Relaxed surfaces of SiO2 (P42/mnm)

Miller indices refer to the conventional cell with roughly a = 4.2 Å, c = 2.7 Å. A slab's termination, or an adsorbate's site, needn't be the most stable one. Unless it was free, the lattice is the bulk crystal's, which may come from another functional.

A (100) slab (16 O and 8 Si atoms), relaxed in r2SCAN+rVV10:
24
Lattice="2.6682 0 0 0 4.1758 0 0 0 29.9573" pbc="T T F"
O 1.334 3.576 6.776
Si 0 4.054 7.68
O 1.334 0.905 8.422
O 0 2.921 8.972
Si 1.334 2.058 9.751
O 0 1.25 10.558
O 1.334 3.336 11.039
Si 0 4.149 11.845
O 1.334 0.789 12.653
O 0 2.876 13.126
Si 1.334 2.063 13.934
O 0 1.25 14.744
O 1.334 3.338 15.214
Si 0 4.151 16.023
O 1.334 0.788 16.832
O 0 2.877 17.304
Si 1.334 2.062 18.112
O 0 1.248 18.918
O 1.334 3.338 19.399
Si 0 4.146 20.206
O 1.334 0.834 20.985
O 0 2.993 21.536
Si 1.334 1.966 22.277
O 0 1.488 23.181

A (110) slab (20 O and 10 Si atoms), relaxed in r2SCAN+rVV10:
30
Lattice="2.6682 0 0 0 5.9055 0 0 0 27.8249" pbc="T T F"
O 0 0 6.815
Si 1.334 0 7.808
O 1.334 1.861 7.882
O 1.334 4.044 7.882
Si 0 2.953 8.15
O 0 0 9.127
O 0 2.953 9.834
Si 0 0 10.887
O 1.334 1.162 10.951
Si 1.334 2.953 11.009
O 1.334 4.744 10.951
O 0 2.953 12.117
O 0 0 12.756
Si 1.334 0 13.912
O 1.334 1.812 13.912
Si 0 2.953 13.912
O 1.334 4.093 13.912
O 0 0 15.069
O 0 2.953 15.707
Si 1.334 2.953 16.816
Si 0 0 16.938
O 1.334 1.162 16.874
O 1.334 4.744 16.874
O 0 2.953 17.991
O 0 0 18.698
Si 0 2.953 19.675
O 1.334 1.861 19.943
O 1.334 4.044 19.943
Si 1.334 0 20.017
O 0 0 21.01

A (100) slab (24 O and 12 Si atoms), relaxed in r2SCAN+rVV10 with the first 12 atoms held:
36
Lattice="2.6682 0 0 0 4.1758 0 0 0 38.3089" pbc="T T F"
O 1.334 3.365 15.212
Si 0 0 16.023
O 1.334 0.811 16.834
O 0 2.899 17.299
Si 1.334 2.088 18.111
O 0 1.277 18.922
O 1.334 3.365 19.387
Si 0 0 20.198
O 1.334 0.811 21.009
O 0 2.899 21.475
Si 1.334 2.088 22.286
O 0 1.277 23.097
O 1.334 3.598 6.777
Si 0 4.078 7.681
O 1.334 0.929 8.421
O 0 2.945 8.972
Si 1.334 2.082 9.751
O 0 1.272 10.557
O 1.334 3.359 11.04
Si 0 4.173 11.845
O 1.334 0.813 12.653
O 0 2.899 13.125
Si 1.334 2.088 13.934
O 0 1.276 14.744
O 1.334 3.364 23.564
Si 0 0 24.375
O 1.334 0.811 25.184
O 0 2.901 25.656
Si 1.334 2.085 26.464
O 0 1.271 27.269
O 1.334 3.36 27.752
Si 0 4.17 28.558
O 1.334 0.857 29.337
O 0 3.017 29.888
Si 1.334 1.991 30.628
O 0 1.511 31.532
